Relaxed point defects in PdGe (Pnma)

Each is one defect in a periodic cell, named by the atoms that it adds and removes. Nearby atoms may have rearranged, and its site needn't be the most stable one. Unless it was free, the lattice is the bulk crystal's, which may come from another functional.

Sb in place of one Ge atom (Ge31Pd32Sb), relaxed in r2SCAN:
64
Lattice="-5.7636 7.1448 -6.2698 5.7636 7.1448 -6.2698 0 14.2896 -25.0791" pbc="T T T"
Pd -2.906 24.098 -33.304
Pd 2.864 24.112 -33.288
Pd -0.022 24.108 -32.545
Ge -1.791 22.328 -31.868
Ge 3.931 22.328 -31.849
Pd 0.036 22.328 -30.148
Ge -1.046 20.534 -28.699
Ge 4.651 20.513 -28.726
Ge -4.697 18.724 -27.73
Ge 1.064 18.751 -27.718
Pd -2.865 20.466 -26.995
Pd 2.854 20.54 -27.009
Pd -0.02 16.96 -26.28
Pd -0.015 20.544 -26.271
Ge 3.918 18.725 -25.561
Ge -1.798 18.725 -25.55
Ge -3.947 16.972 -24.585
Ge 1.821 16.969 -24.605
Pd 0.001 15.183 -23.915
Pd 0.036 18.751 -23.879
Pd 2.975 15.183 -23.205
Pd -2.867 15.183 -23.14
Ge -1.112 16.998 -22.456
Ge 4.717 16.976 -22.43
Ge -4.692 15.183 -21.445
Sb 1.064 15.183 -21.422
Pd -2.91 16.971 -20.739
Pd 2.898 17.044 -20.725
Pd -0.064 13.292 -19.963
Pd -0.064 17.073 -19.963
Ge -1.82 15.183 -19.296
Ge 3.953 15.183 -19.308
Ge -3.948 13.403 -18.312
Ge 1.806 13.386 -18.311
Pd 0.018 11.593 -17.607
Pd 0.016 15.183 -17.618
Pd -2.857 11.617 -16.873
Pd 2.899 11.627 -16.866
Ge -1.063 13.394 -16.171
Ge 4.699 13.402 -16.174
Ge -4.697 11.642 -15.19
Ge 1.064 11.615 -15.179
Pd -2.899 13.398 -14.479
Pd 2.857 13.412 -14.495
Pd -0.015 9.822 -13.732
Pd -0.02 13.405 -13.741
Ge -1.798 11.641 -13.01
Ge 3.918 11.64 -13.022
Ge -3.958 9.835 -12.041
Ge 1.815 9.818 -12.042
Pd 0.02 8.038 -11.344
Pd 0.036 11.615 -11.34
Pd -2.865 8.038 -10.62
Pd 2.907 8.038 -10.597
Ge -1.064 9.818 -9.904
Ge 4.701 9.826 -9.901
Ge -4.702 8.038 -8.927
Ge 1.07 8.038 -8.914
Pd -0.022 6.257 -7.466
Ge 1.816 6.249 -5.776
Ge -3.942 6.251 -5.795
Pd 0.018 4.482 -5.068
Pd 2.899 4.449 -4.327
Pd -2.857 4.459 -4.333
